Relaxed structures from a DFT study of SiH2(NEt2)2 adsorbed on bare cubic TaN(100), distorted

They can include metastable forms and reference structures, such as a clean host or a free molecule. Learned potentials proposed many of the starting structures, and made any amorphous part.

A slab (8 C, 22 H, 50 N, 1 Si and 48 Ta atoms), relaxed in r2SCAN+rVV10 with the first 32 atoms held:
129
Lattice="12.4087 0 0 0 12.4087 0 0 0 29" pbc="T T F"
N 0 0 5
N 3.102 0 5
N 6.204 0 5
N 9.306 0 5
Ta 1.551 1.551 5
Ta 4.653 1.551 5
Ta 7.755 1.551 5
Ta 10.858 1.551 5
N 0 3.102 5
N 3.102 3.102 5
N 6.204 3.102 5
N 9.306 3.102 5
Ta 1.551 4.653 5
Ta 4.653 4.653 5
Ta 7.755 4.653 5
Ta 10.858 4.653 5
N 0 6.204 5
N 3.102 6.204 5
N 6.204 6.204 5
N 9.306 6.204 5
Ta 1.551 7.755 5
Ta 4.653 7.755 5
Ta 7.755 7.755 5
Ta 10.858 7.755 5
N 0 9.306 5
N 3.102 9.306 5
N 6.204 9.306 5
N 9.306 9.306 5
Ta 1.551 10.858 5
Ta 4.653 10.858 5
Ta 7.755 10.858 5
Ta 10.858 10.858 5
Ta 2.911 0.004 7.137
N 4.609 1.37 7.148
N 10.802 1.353 7.135
N 1.571 1.734 7.114
N 7.814 1.716 7.104
Ta 3.279 3.117 7.114
Ta 9.486 3.129 7.144
N 1.551 4.456 7.097
N 7.785 4.489 7.079
N 4.664 4.828 7.141
N 10.856 4.848 7.122
Ta 2.938 6.177 7.15
Ta 9.136 6.221 7.109
N 4.654 7.55 7.114
N 10.862 7.573 7.145
N 1.605 7.908 7.107
N 7.751 7.934 7.096
Ta 3.28 9.293 7.144
Ta 9.482 9.277 7.132
N 1.604 10.69 7.11
N 7.767 10.658 7.095
N 4.622 11.047 7.121
Ta 9.101 12.383 7.149
Ta 6.322 0.005 7.199
Ta 6.124 3.091 7.204
Ta 12.275 3.093 7.237
Ta 0.146 6.205 7.222
Ta 6.095 9.302 7.236
Ta 12.339 9.316 7.197
N 10.817 11.024 7.157
Ta 0.106 12.396 7.214
Ta 6.373 6.196 7.257
Ta 1.475 1.494 9.201
Ta 7.623 1.638 9.224
Ta 10.967 1.599 9.216
Ta 1.515 4.67 9.187
Ta 1.436 7.871 9.228
Ta 4.712 7.853 9.211
Ta 1.439 10.792 9.234
Ta 4.712 10.802 9.227
Ta 7.659 10.879 9.195
N 9.275 0.006 9.322
Ta 4.792 1.657 9.256
Ta 4.796 4.525 9.252
Ta 10.994 4.5 9.272
Ta 7.611 4.552 9.255
N 3.086 6.212 9.338
N 9.32 6.205 9.35
Ta 7.572 7.834 9.291
Ta 11.026 7.902 9.266
N 9.314 9.326 9.35
Ta 11.005 10.755 9.261
N 3.129 3.086 9.38
N 9.315 3.066 9.377
N 3.083 12.398 9.351
N 6.118 6.201 9.528
N 12.405 6.205 9.498
N 3.099 9.327 9.453
N 6.161 0.007 9.585
N 12.372 12.392 9.626
N 0.131 3.065 9.67
N 6.186 9.38 9.755
N 6.191 3.076 10.009
N 0.047 9.344 10.001
H 8.154 5.059 11.146
Si 9.309 6.189 11.094
H 10.446 7.313 11.223
H 11.31 2.249 11.679
N 10.485 4.886 11.676
N 8.052 7.392 11.685
H 9.312 9.063 11.68
H 9.022 3.387 11.774
H 6.525 5.971 11.898
H 12.064 6.236 11.915
H 5.449 8.282 11.93
H 0.083 4.568 12.215
H 7.685 9.379 12.224
C 8.512 8.665 12.3
C 9.864 3.721 12.374
C 11.714 5.322 12.391
C 6.932 6.795 12.479
C 10.796 2.544 12.601
C 5.806 7.754 12.819
H 10.216 1.69 12.955
H 4.972 7.184 13.234
H 11.583 2.744 13.329
H 9.458 4.05 13.339
H 7.335 6.366 13.405
H 6.091 8.513 13.55
C 8.994 8.57 13.736
H 9.899 7.965 13.8
C 11.543 5.548 13.885
H 10.681 6.185 14.093
H 9.247 9.57 14.093
H 0.021 6.048 14.278
H 11.41 4.622 14.444
H 8.248 8.154 14.415

A slab (8 C, 22 H, 50 N, 1 Si and 48 Ta atoms), relaxed in r2SCAN+rVV10 with the first 32 atoms held:
129
Lattice="12.4087 0 0 0 12.4087 0 0 0 29" pbc="T T F"
N 0 0 5
N 3.102 0 5
N 6.204 0 5
N 9.306 0 5
Ta 1.551 1.551 5
Ta 4.653 1.551 5
Ta 7.755 1.551 5
Ta 10.858 1.551 5
N 0 3.102 5
N 3.102 3.102 5
N 6.204 3.102 5
N 9.306 3.102 5
Ta 1.551 4.653 5
Ta 4.653 4.653 5
Ta 7.755 4.653 5
Ta 10.858 4.653 5
N 0 6.204 5
N 3.102 6.204 5
N 6.204 6.204 5
N 9.306 6.204 5
Ta 1.551 7.755 5
Ta 4.653 7.755 5
Ta 7.755 7.755 5
Ta 10.858 7.755 5
N 0 9.306 5
N 3.102 9.306 5
N 6.204 9.306 5
N 9.306 9.306 5
Ta 1.551 10.858 5
Ta 4.653 10.858 5
Ta 7.755 10.858 5
Ta 10.858 10.858 5
N 4.637 1.354 7.094
N 10.804 1.384 7.11
N 7.787 1.742 7.12
Ta 9.498 3.107 7.137
N 1.608 4.455 7.136
N 7.802 4.474 7.148
N 4.595 4.819 7.104
N 10.837 4.837 7.114
Ta 2.923 6.232 7.145
Ta 9.132 6.223 7.115
N 4.626 7.591 7.079
N 10.861 7.558 7.096
N 1.551 7.95 7.122
N 7.741 7.931 7.141
Ta 3.273 9.322 7.11
N 1.547 10.673 7.144
N 7.755 10.654 7.115
N 4.654 11.035 7.098
N 10.801 11.01 7.106
Ta 2.924 12.378 7.133
Ta 9.126 12.396 7.143
Ta 0.068 0.009 7.196
N 1.592 1.719 7.156
Ta 3.309 3.079 7.152
Ta 6.087 3.108 7.196
Ta 12.302 3.09 7.213
Ta 0.135 6.195 7.237
Ta 6.286 6.194 7.204
Ta 9.468 9.278 7.15
Ta 12.262 9.308 7.222
Ta 6.308 12.406 7.232
Ta 6.035 9.3 7.256
Ta 7.695 1.492 9.228
Ta 10.97 1.486 9.233
Ta 4.757 1.558 9.198
Ta 10.934 4.596 9.201
Ta 1.441 4.702 9.216
Ta 4.786 4.742 9.223
Ta 10.891 7.772 9.187
Ta 7.693 10.958 9.214
Ta 10.972 10.973 9.228
Ta 1.404 1.45 9.259
N 3.134 3.107 9.318
N 9.326 3.092 9.349
Ta 7.617 4.761 9.255
Ta 1.413 7.603 9.273
Ta 7.613 7.628 9.252
Ta 4.797 7.654 9.256
N 3.088 9.308 9.348
N 9.322 9.315 9.338
Ta 4.838 10.946 9.294
Ta 1.383 11.003 9.266
N 3.094 0.02 9.351
N 9.309 0.02 9.45
N 3.093 6.168 9.378
N 9.28 6.188 9.381
N 0.002 9.307 9.498
N 6.288 9.305 9.527
N 0.038 3.085 9.626
N 6.247 3.109 9.578
N 12.278 6.168 9.67
N 6.231 0.073 9.784
N 12.362 0.037 9.998
N 6.217 6.178 10.007
H 4.253 8.163 11.144
Si 3.099 9.294 11.092
H 1.96 10.42 11.217
H 1.091 5.362 11.683
N 1.922 7.996 11.679
N 4.351 10.496 11.689
H 3.101 12.176 11.67
H 3.382 6.493 11.777
H 5.884 9.082 11.901
H 0.351 9.353 11.924
H 6.946 11.399 11.977
H 4.721 0.068 12.246
H 12.324 7.687 12.221
C 3.887 11.769 12.303
C 2.541 6.829 12.378
C 0.697 8.436 12.396
C 5.466 9.896 12.489
C 1.607 5.655 12.605
C 6.582 10.857 12.854
H 2.183 4.8 12.96
H 0.82 5.859 13.333
H 2.949 7.158 13.341
H 7.413 10.286 13.271
H 5.055 9.453 13.405
H 6.284 11.603 13.593
C 3.376 11.668 13.728
H 2.454 11.088 13.766
C 0.873 8.658 13.891
H 3.145 0.261 14.095
H 1.745 9.28 14.1
H 12.404 9.172 14.285
H 0.991 7.729 14.449
H 4.097 11.222 14.414

A slab (8 C, 22 H, 50 N, 1 Si and 48 Ta atoms), relaxed in r2SCAN+rVV10 with the first 32 atoms held:
129
Lattice="12.4087 0 0 0 12.4087 0 0 0 29" pbc="T T F"
N 0 0 5
N 3.102 0 5
N 6.204 0 5
N 9.306 0 5
Ta 1.551 1.551 5
Ta 4.653 1.551 5
Ta 7.755 1.551 5
Ta 10.858 1.551 5
N 0 3.102 5
N 3.102 3.102 5
N 6.204 3.102 5
N 9.306 3.102 5
Ta 1.551 4.653 5
Ta 4.653 4.653 5
Ta 7.755 4.653 5
Ta 10.858 4.653 5
N 0 6.204 5
N 3.102 6.204 5
N 6.204 6.204 5
N 9.306 6.204 5
Ta 1.551 7.755 5
Ta 4.653 7.755 5
Ta 7.755 7.755 5
Ta 10.858 7.755 5
N 0 9.306 5
N 3.102 9.306 5
N 6.204 9.306 5
N 9.306 9.306 5
Ta 1.551 10.858 5
Ta 4.653 10.858 5
Ta 7.755 10.858 5
Ta 10.858 10.858 5
Ta 9.178 0.049 7.115
N 4.62 1.382 7.095
N 1.588 1.744 7.106
N 7.713 1.727 7.142
Ta 9.429 3.044 7.115
N 1.592 4.462 7.095
N 7.796 4.496 7.142
N 4.595 4.849 7.099
N 10.819 4.793 7.129
Ta 9.179 6.247 7.116
N 4.615 7.565 7.084
N 10.885 7.593 7.143
N 1.589 7.93 7.093
N 7.731 7.939 7.12
Ta 9.45 9.27 7.116
N 1.61 10.679 7.116
N 7.785 10.71 7.133
N 4.591 11.051 7.11
Ta 2.89 0.026 7.153
Ta 6.285 0.005 7.236
N 10.884 1.364 7.158
Ta 3.31 3.109 7.163
Ta 6.049 3.126 7.199
Ta 12.319 3.084 7.236
Ta 0.148 6.213 7.221
Ta 2.876 6.201 7.167
Ta 6.287 6.201 7.22
Ta 3.311 9.303 7.162
Ta 6.046 9.324 7.195
N 10.838 11.005 7.153
Ta 0.155 12.399 7.195
Ta 12.339 9.267 7.264
Ta 4.771 1.494 9.218
Ta 7.64 1.45 9.238
Ta 1.436 1.618 9.231
Ta 1.424 4.55 9.213
Ta 10.98 4.51 9.229
Ta 4.783 4.734 9.221
Ta 7.626 4.771 9.24
Ta 7.62 7.635 9.216
Ta 4.768 7.694 9.212
Ta 1.42 10.759 9.233
Ta 10.998 10.752 9.246
Ta 4.779 10.978 9.223
Ta 7.63 10.993 9.233
Ta 10.983 1.649 9.255
N 3.077 6.2 9.318
N 9.29 6.21 9.325
Ta 1.438 7.85 9.347
N 3.144 9.32 9.328
N 9.29 9.323 9.304
N 3.138 3.104 9.375
N 9.308 3.095 9.357
Ta 10.951 7.891 9.383
N 3.062 12.397 9.356
N 9.309 12.406 9.353
N 12.356 6.181 9.512
N 6.24 9.332 9.513
N 12.383 0.003 9.562
N 6.239 3.11 9.555
N 6.188 0.022 9.926
N 0.019 3.09 9.932
N 6.188 6.195 9.926
N 0.004 9.36 10.234
H 4.756 8.672 11.441
H 7.993 8.34 11.532
H 2.286 5.832 11.631
H 4.071 7.015 11.616
N 1.611 7.83 11.658
N 10.789 7.998 11.705
H 9.983 9.945 11.725
H 11.1 5.928 11.757
H 2.7 9.617 11.8
H 9.449 6.42 11.951
Si 0.066 8.805 12.045
H 0.604 6.037 12.057
C 4.122 8.016 12.056
C 1.599 6.444 12.232
C 2.73 8.622 12.25
C 10.466 6.655 12.274
C 9.901 9.032 12.328
C 8.434 8.678 12.477
H 0.272 10.231 12.508
H 7.88 9.572 12.77
H 4.665 7.899 12.996
H 8.255 7.902 13.22
H 2.528 8.754 13.318
H 10.294 9.278 13.326
H 0.021 8.3 13.478
C 1.967 6.277 13.701
C 10.577 6.437 13.778
H 3.022 6.473 13.89
H 1.777 5.238 13.979
H 10.095 5.485 14.014
H 11.606 6.392 14.122
H 1.373 6.919 14.348
H 10.074 7.214 14.355

The free adsorbate (8 C, 22 H, 2 N and 1 Si atoms), relaxed in r2SCAN+rVV10:
33
pbc="F F F"
Si 0.07 -0.087 -1.337
H -0.801 0.666 -2.28
H 1.043 -0.939 -2.079
C -0.277 3.188 0.52
C 0.571 2.572 -0.589
N 0.811 1.149 -0.409
C 1.821 0.792 0.58
C 3.252 0.971 0.083
H -1.263 2.72 0.549
H 0.186 3.057 1.499
H -0.409 4.26 0.356
H 0.069 2.718 -1.548
H 1.526 3.108 -0.662
H 1.67 1.377 1.496
H 1.662 -0.253 0.867
H 3.45 2.007 -0.196
H 3.431 0.346 -0.793
H 3.969 0.692 0.859
C -1.435 -0.633 1.956
C -1.857 -0.759 0.496
N -0.785 -1.218 -0.378
C -0.576 -2.657 -0.42
C -1.571 -3.396 -1.309
H -0.644 0.111 2.057
H -1.058 -1.583 2.34
H -2.277 -0.33 2.582
H -2.717 -1.433 0.413
H -2.206 0.217 0.14
H 0.438 -2.849 -0.781
H -0.62 -3.061 0.599
H -2.6 -3.216 -0.991
H -1.476 -3.063 -2.343
H -1.397 -4.474 -1.276

A slab (8 C, 22 H, 50 N, 1 Si and 48 Ta atoms), relaxed in rev-vdW-DF2 with the first 32 atoms held:
129
Lattice="12.4534 0 0 0 12.4534 0 0 0 29.1044" pbc="T T F"
N 0 0 5.018
N 3.113 0 5.018
N 6.226 0 5.018
N 9.339 0 5.018
Ta 1.557 1.557 5.018
Ta 4.67 1.557 5.018
Ta 7.783 1.557 5.018
Ta 10.897 1.557 5.018
N 0 3.113 5.018
N 3.113 3.113 5.018
N 6.226 3.113 5.018
N 9.339 3.113 5.018
Ta 1.557 4.67 5.018
Ta 4.67 4.67 5.018
Ta 7.783 4.67 5.018
Ta 10.897 4.67 5.018
N 0 6.226 5.018
N 3.113 6.226 5.018
N 6.226 6.226 5.018
N 9.339 6.226 5.018
Ta 1.557 7.783 5.018
Ta 4.67 7.783 5.018
Ta 7.783 7.783 5.018
Ta 10.897 7.783 5.018
N 0 9.339 5.018
N 3.113 9.339 5.018
N 6.226 9.339 5.018
N 9.339 9.339 5.018
Ta 1.557 10.897 5.018
Ta 4.67 10.897 5.018
Ta 7.783 10.897 5.018
Ta 10.897 10.897 5.018
N 4.669 1.376 7.145
N 4.691 7.605 7.097
N 10.898 7.605 7.141
Ta 3.274 9.329 7.148
N 7.789 10.704 7.146
N 4.674 11.061 7.123
N 10.872 11.061 7.147
Ta 0.099 0.005 7.237
N 10.878 1.382 7.156
N 1.589 1.721 7.176
N 7.808 1.729 7.156
Ta 3.288 3.107 7.164
Ta 6.125 3.116 7.242
Ta 9.522 3.106 7.167
Ta 12.349 3.106 7.243
N 1.596 4.499 7.164
N 7.825 4.491 7.162
N 4.655 4.844 7.152
N 10.886 4.838 7.153
Ta 9.188 6.233 7.174
Ta 2.967 6.257 7.185
N 1.553 7.959 7.151
N 7.781 7.96 7.152
Ta 9.504 9.33 7.175
Ta 12.326 9.34 7.239
N 1.571 10.717 7.155
Ta 2.964 12.431 7.177
Ta 9.183 12.445 7.183
Ta 0.125 6.223 7.263
Ta 6.353 6.219 7.256
Ta 6.072 9.338 7.28
Ta 6.345 12.444 7.264
Ta 10.938 7.768 9.247
Ta 1.448 1.495 9.289
Ta 7.728 1.533 9.277
Ta 10.976 1.539 9.275
Ta 4.751 1.616 9.252
Ta 4.761 4.643 9.26
Ta 10.96 4.648 9.26
Ta 1.467 4.707 9.263
Ta 7.706 4.711 9.282
Ta 1.438 7.634 9.32
Ta 7.723 7.705 9.266
Ta 4.784 7.759 9.278
Ta 4.84 10.943 9.328
Ta 1.415 11.037 9.286
Ta 7.753 10.967 9.25
Ta 10.973 10.96 9.262
N 3.119 0.019 9.399
N 3.125 3.114 9.407
N 9.356 3.111 9.424
N 3.122 6.192 9.419
N 9.366 9.346 9.405
N 3.092 9.354 9.405
N 9.339 0.023 9.495
N 9.328 6.207 9.476
N 0.008 9.337 9.517
N 6.328 9.335 9.572
N 6.237 0.057 9.696
N 0.022 3.107 9.65
N 6.271 3.117 9.681
N 6.217 6.203 9.729
N 12.362 6.184 9.716
N 12.393 0.04 9.845
H 4.289 8.195 11.183
Si 3.107 9.341 11.161
H 1.962 10.476 11.279
N 1.934 8.024 11.74
N 4.393 10.545 11.733
H 3.1 12.205 11.742
H 1.133 5.351 11.793
H 3.404 6.516 11.834
H 0.331 9.368 11.937
H 7.042 11.389 11.906
H 5.913 9.101 11.952
H 4.75 0.105 12.228
H 12.374 7.692 12.275
C 3.933 11.826 12.347
C 0.693 8.464 12.441
C 2.567 6.865 12.451
C 5.522 9.95 12.524
C 1.638 5.689 12.716
C 6.668 10.905 12.824
H 2.228 4.846 13.105
H 7.499 10.335 13.266
H 0.841 5.91 13.44
H 2.995 7.214 13.409
H 5.125 9.545 13.474
H 6.398 11.708 13.525
C 3.504 11.751 13.806
C 0.847 8.731 13.935
H 2.631 11.096 13.929
H 3.208 0.304 14.14
H 1.673 9.428 14.134
H 12.377 9.193 14.315
H 1.029 7.82 14.52
H 4.299 11.4 14.478

A slab (8 C, 22 H, 50 N, 1 Si and 48 Ta atoms), relaxed in vdW-DF2 with the first 32 atoms held:
129
Lattice="12.7711 0 0 0 12.7711 0 0 0 29.8468" pbc="T T F"
N 0 0 5.146
N 3.193 0 5.146
N 6.385 0 5.146
N 9.578 0 5.146
Ta 1.596 1.596 5.146
Ta 4.789 1.596 5.146
Ta 7.981 1.596 5.146
Ta 11.175 1.596 5.146
N 0 3.193 5.146
N 3.193 3.193 5.146
N 6.385 3.193 5.146
N 9.578 3.193 5.146
Ta 1.596 4.789 5.146
Ta 4.789 4.789 5.146
Ta 7.981 4.789 5.146
Ta 11.175 4.789 5.146
N 0 6.385 5.146
N 3.193 6.385 5.146
N 6.385 6.385 5.146
N 9.578 6.385 5.146
Ta 1.596 7.981 5.146
Ta 4.789 7.981 5.146
Ta 7.981 7.981 5.146
Ta 11.175 7.981 5.146
N 0 9.578 5.146
N 3.193 9.578 5.146
N 6.385 9.578 5.146
N 9.578 9.578 5.146
Ta 1.596 11.175 5.146
Ta 4.789 11.175 5.146
Ta 7.981 11.175 5.146
Ta 11.175 11.175 5.146
N 4.832 7.763 7.24
N 4.723 1.385 7.304
N 11.088 1.418 7.335
N 1.702 1.742 7.334
N 8.066 1.826 7.349
Ta 9.829 3.205 7.333
N 8.123 4.706 7.343
Ta 9.541 6.574 7.338
N 11.419 7.806 7.303
N 1.502 8.166 7.283
N 4.698 11.34 7.344
Ta 9.339 12.743 7.333
Ta 6.436 0.002 7.42
Ta 3.486 3.178 7.363
Ta 6.303 3.208 7.382
Ta 12.761 3.163 7.41
N 1.791 4.553 7.36
N 4.744 4.952 7.359
N 11.128 5.014 7.358
Ta 0.222 6.303 7.362
N 7.827 8.134 7.397
Ta 3.369 9.511 7.362
Ta 9.617 9.469 7.367
Ta 12.615 9.694 7.372
N 1.663 10.919 7.361
N 7.965 10.944 7.36
N 10.979 11.304 7.353
Ta 2.932 12.702 7.383
Ta 12.754 12.768 7.391
Ta 6.463 6.35 7.481
Ta 3.055 6.436 7.45
Ta 6.163 9.583 7.469
Ta 4.948 1.528 9.509
Ta 7.866 1.513 9.529
Ta 1.582 4.556 9.487
Ta 11.452 4.592 9.53
Ta 7.911 4.982 9.534
Ta 1.598 7.693 9.498
Ta 10.901 8.199 9.457
Ta 1.393 11.323 9.531
Ta 7.859 11.345 9.533
Ta 11.312 11.426 9.537
N 3.18 0.019 9.615
Ta 1.445 1.528 9.556
Ta 11.334 1.615 9.556
N 3.26 3.107 9.581
N 9.688 3.245 9.569
Ta 5.009 4.938 9.586
N 9.539 6.495 9.648
Ta 4.867 7.899 9.559
Ta 7.729 7.886 9.587
N 12.674 9.552 9.61
Ta 5.002 11.356 9.61
N 9.569 0.07 9.665
N 3.225 6.226 9.728
N 0.036 6.279 9.706
N 3.118 9.58 9.664
N 9.495 9.666 9.662
N 6.482 3.239 9.779
N 6.399 9.619 9.796
N 12.739 0.042 10.345
N 6.442 0.106 10.309
N 0.056 3.146 10.259
N 6.411 6.365 10.374
H 4.321 8.439 11.43
Si 3.126 9.572 11.431
H 1.956 10.677 11.5
N 1.985 8.22 12.035
H 1.339 5.479 12.12
H 0.303 9.498 12.129
N 4.348 10.768 12.136
H 3.095 12.47 12.097
H 3.522 6.782 12.294
H 5.916 9.363 12.369
H 12.716 7.823 12.463
H 6.978 11.678 12.607
C 0.664 8.623 12.662
C 2.632 7.097 12.83
C 3.848 12.053 12.759
H 4.685 12.756 12.757
C 5.46 10.143 12.972
C 1.74 5.867 13.06
C 6.564 11.107 13.438
H 2.341 5.078 13.517
H 0.889 6.064 13.714
H 2.961 7.488 13.8
H 5.018 9.655 13.85
H 7.368 10.515 13.883
C 0.697 8.922 14.172
H 2.323 11.389 14.169
H 6.218 11.816 14.193
C 3.261 11.944 14.175
H 1.477 9.64 14.425
H 3.043 0.179 14.544
H 12.508 9.357 14.463
H 0.853 8.029 14.778
H 3.941 11.47 14.885

A slab (48 N and 48 Ta atoms), relaxed in rev-vdW-DF2 with the first 32 atoms held:
96
Lattice="12.4534 0 0 0 12.4534 0 0 0 29.1044" pbc="T T F"
N 0 0 5.018
N 3.113 0 5.018
N 6.226 0 5.018
N 9.339 0 5.018
Ta 1.557 1.557 5.018
Ta 4.67 1.557 5.018
Ta 7.783 1.557 5.018
Ta 10.897 1.557 5.018
N 0 3.113 5.018
N 3.113 3.113 5.018
N 6.226 3.113 5.018
N 9.339 3.113 5.018
Ta 1.557 4.67 5.018
Ta 4.67 4.67 5.018
Ta 7.783 4.67 5.018
Ta 10.897 4.67 5.018
N 0 6.226 5.018
N 3.113 6.226 5.018
N 6.226 6.226 5.018
N 9.339 6.226 5.018
Ta 1.557 7.783 5.018
Ta 4.67 7.783 5.018
Ta 7.783 7.783 5.018
Ta 10.897 7.783 5.018
N 0 9.339 5.018
N 3.113 9.339 5.018
N 6.226 9.339 5.018
N 9.339 9.339 5.018
Ta 1.557 10.897 5.018
Ta 4.67 10.897 5.018
Ta 7.783 10.897 5.018
Ta 10.897 10.897 5.018
Ta 2.958 0.001 7.164
Ta 6.35 -0.001 7.25
Ta 9.168 0.001 7.17
N 4.659 1.383 7.16
N 10.878 1.378 7.153
N 1.568 1.73 7.163
N 7.802 1.736 7.155
Ta 3.269 3.112 7.165
Ta 9.514 3.113 7.17
Ta 12.329 3.114 7.248
N 1.569 4.496 7.162
N 7.803 4.49 7.154
N 4.657 4.842 7.161
N 10.876 4.848 7.153
Ta 2.958 6.227 7.164
Ta 6.349 6.226 7.249
Ta 9.168 6.227 7.171
N 4.658 7.61 7.159
N 10.877 7.604 7.152
N 1.569 7.957 7.162
N 7.802 7.963 7.155
Ta 3.268 9.34 7.165
Ta 9.515 9.339 7.171
Ta 12.329 9.34 7.247
N 1.57 10.723 7.162
N 7.804 10.717 7.155
N 4.657 11.069 7.159
N 10.877 11.075 7.153
Ta 0.11 -0.001 7.259
Ta 6.116 3.113 7.259
Ta 0.11 6.226 7.258
Ta 6.116 9.341 7.259
Ta 1.466 1.491 9.272
Ta 7.699 1.531 9.267
Ta 4.756 1.613 9.269
Ta 10.978 1.568 9.264
Ta 4.758 4.614 9.269
Ta 1.468 4.735 9.271
Ta 7.702 4.694 9.266
Ta 10.98 4.661 9.264
Ta 1.465 7.718 9.273
Ta 4.754 7.84 9.268
Ta 7.699 7.758 9.267
Ta 10.977 7.792 9.264
Ta 4.756 10.841 9.268
Ta 7.7 10.921 9.266
Ta 10.979 10.887 9.264
Ta 1.467 10.962 9.272
N 3.11 0 9.422
N 9.321 0 9.435
N 3.118 3.114 9.417
N 9.359 3.113 9.422
N 3.11 6.227 9.422
N 9.321 6.227 9.436
N 3.117 9.34 9.419
N 9.359 9.34 9.422
N 0.036 3.113 9.647
N 0.034 9.34 9.645
N 6.186 -0.001 9.665
N 12.41 0 9.735
N 6.271 3.113 9.713
N 6.187 6.226 9.664
N 12.411 6.226 9.737
N 6.27 9.34 9.711

A slab (48 N and 48 Ta atoms), relaxed in vdW-DF2 with the first 32 atoms held:
96
Lattice="12.7711 0 0 0 12.7711 0 0 0 29.8468" pbc="T T F"
N 0 0 5.146
N 3.193 0 5.146
N 6.385 0 5.146
N 9.578 0 5.146
Ta 1.596 1.596 5.146
Ta 4.789 1.596 5.146
Ta 7.981 1.596 5.146
Ta 11.175 1.596 5.146
N 0 3.193 5.146
N 3.193 3.193 5.146
N 6.385 3.193 5.146
N 9.578 3.193 5.146
Ta 1.596 4.789 5.146
Ta 4.789 4.789 5.146
Ta 7.981 4.789 5.146
Ta 11.175 4.789 5.146
N 0 6.385 5.146
N 3.193 6.385 5.146
N 6.385 6.385 5.146
N 9.578 6.385 5.146
Ta 1.596 7.981 5.146
Ta 4.789 7.981 5.146
Ta 7.981 7.981 5.146
Ta 11.175 7.981 5.146
N 0 9.578 5.146
N 3.193 9.578 5.146
N 6.385 9.578 5.146
N 9.578 9.578 5.146
Ta 1.596 11.175 5.146
Ta 4.789 11.175 5.146
Ta 7.981 11.175 5.146
Ta 11.175 11.175 5.146
N 4.711 1.376 7.314
N 11.085 1.432 7.34
N 1.685 1.758 7.34
Ta 9.816 3.221 7.338
N 4.752 4.966 7.339
Ta 0.246 6.3 7.339
Ta 9.549 6.572 7.349
N 4.848 7.79 7.308
N 11.429 7.786 7.314
N 1.462 8.181 7.297
N 1.643 10.922 7.34
N 4.638 11.324 7.316
Ta 9.315 12.759 7.321
Ta 12.754 0 7.415
N 8.053 1.826 7.389
Ta 3.48 3.185 7.373
Ta 6.296 3.206 7.398
Ta 12.764 3.176 7.427
N 1.794 4.562 7.381
N 8.111 4.71 7.352
N 11.152 5.021 7.359
Ta 3.086 6.425 7.404
N 7.841 8.148 7.386
Ta 3.346 9.489 7.395
Ta 9.634 9.48 7.377
Ta 6.193 9.597 7.433
Ta 12.578 9.68 7.35
N 7.997 10.947 7.389
N 10.972 11.342 7.364
Ta 2.912 12.724 7.351
Ta 6.413 12.745 7.424
Ta 6.479 6.354 7.497
Ta 7.779 1.446 9.548
Ta 4.891 1.484 9.515
Ta 1.571 4.543 9.522
Ta 11.451 4.638 9.521
Ta 7.929 4.968 9.546
Ta 1.781 7.724 9.466
Ta 4.917 7.868 9.545
Ta 10.952 8.227 9.459
Ta 1.368 11.306 9.514
Ta 4.906 11.261 9.53
Ta 11.252 11.434 9.522
Ta 1.443 1.539 9.565
Ta 11.323 1.665 9.561
N 3.257 3.102 9.615
N 9.709 3.279 9.57
Ta 5.01 4.881 9.567
N 9.593 6.47 9.645
Ta 7.776 7.88 9.582
N 3.137 9.517 9.587
N 12.645 9.631 9.636
Ta 7.799 11.286 9.556
N 3.135 12.755 9.632
N 9.511 0.064 9.654
N 0.13 6.318 9.669
N 9.491 9.662 9.676
N 6.486 3.208 9.792
N 3.257 6.267 9.782
N 6.367 9.579 9.844
N 12.745 0.012 10.295
N 0.047 3.165 10.273
N 6.407 6.369 10.333
N 6.322 12.762 10.277
